Relaxed surfaces of NiBe (Pm-3m)

Miller indices refer to the conventional cell with roughly a = 2.6 Å. A slab's termination, or an adsorbate's site, needn't be the most stable one. Unless it was free, the lattice is the bulk crystal's, which may come from another functional.

A (110) slab (7 Be and 7 Ni atoms), relaxed in r2SCAN:
14
Lattice="2.5885 0 0 0 3.6607 0 0 0 24.9621" pbc="T T F"
Be 1.294 1.83 6.94
Ni 0 0 7.064
Be 1.294 0 8.823
Ni 0 1.83 8.824
Be 1.294 1.83 10.637
Ni 0 0 10.659
Be 1.294 0 12.481
Ni 0 1.83 12.481
Ni 0 0 14.303
Be 1.294 1.83 14.325
Be 1.294 0 16.14
Ni 0 1.83 16.138
Ni 0 0 17.898
Be 1.294 1.83 18.022

A (100) slab (6 Be and 6 Ni atoms, net moment 0.3 μB), relaxed in r2SCAN with the first 4 atoms held:
12
Lattice="2.5885 0 0 0 2.5885 0 0 0 28.2167" pbc="T T F"
Be 1.294 1.294 12.167
Ni 0 0 13.461
Be 1.294 1.294 14.755
Ni 0 0 16.05
Be 1.294 1.294 7.151
Ni 0 0 8.263
Be 1.294 1.294 9.585
Ni 0 0 10.871
Be 1.294 1.294 17.362
Ni 0 0 18.642
Be 1.294 1.294 19.994
Ni 0 0 21.206

A (210) slab (18 Be and 18 Ni atoms), relaxed in r2SCAN:
36
Lattice="2.5885 0 0 0 11.5761 0 0 0 24.3985" pbc="T T F"
Be 1.294 11.087 7.131
Ni 0 1.135 7.641
Ni 0 6.817 7.71
Be 1.294 2.911 8.063
Be 1.294 8.569 8.102
Ni 0 4.588 8.712
Ni 0 10.301 8.679
Be 1.294 0.521 9.283
Be 1.294 6.3 9.356
Ni 0 2.302 9.856
Ni 0 8.072 9.898
Be 1.294 4.052 10.42
Be 1.294 9.81 10.454
Ni 0 11.552 11.011
Ni 0 5.776 11.097
Be 1.294 1.739 11.57
Be 1.294 7.517 11.633
Ni 0 3.473 12.199
Ni 0 9.261 12.199
Be 1.294 5.206 12.828
Be 1.294 11.005 12.766
Ni 0 1.169 13.302
Ni 0 6.97 13.388
Be 1.294 8.712 13.945
Be 1.294 2.894 13.979
Ni 0 4.643 14.543
Ni 0 10.449 14.5
Be 1.294 0.646 15.042
Be 1.294 6.424 15.116
Ni 0 2.358 15.686
Ni 0 8.22 15.719
Be 1.294 4.035 16.336
Be 1.294 9.953 16.297
Ni 0 0.129 16.688
Ni 0 5.811 16.757
Be 1.294 7.435 17.267

A (310) slab (13 Be and 13 Ni atoms), relaxed in r2SCAN:
26
Lattice="2.5885 0 0 0 8.1855 0 0 0 23.8027" pbc="T T F"
Be 1.294 4.138 7.141
Ni 0 8.054 7.102
Be 1.294 1.553 7.74
Ni 0 5.708 7.775
Ni 0 3.193 8.575
Be 1.294 7.327 8.657
Be 1.294 4.903 9.377
Ni 0 0.81 9.452
Be 1.294 2.442 10.259
Ni 0 6.535 10.287
Ni 0 4.09 11.05
Be 1.294 8.176 11.091
Ni 0 1.637 11.901
Be 1.294 5.73 11.901
Be 1.294 3.284 12.712
Ni 0 7.37 12.753
Be 1.294 0.832 13.544
Ni 0 4.925 13.515
Ni 0 2.464 14.351
Be 1.294 6.557 14.426
Be 1.294 4.133 15.145
Ni 0 0.081 15.228
Ni 0 5.752 16.027
Be 1.294 1.721 16.063
Ni 0 3.405 16.701
Be 1.294 7.322 16.662
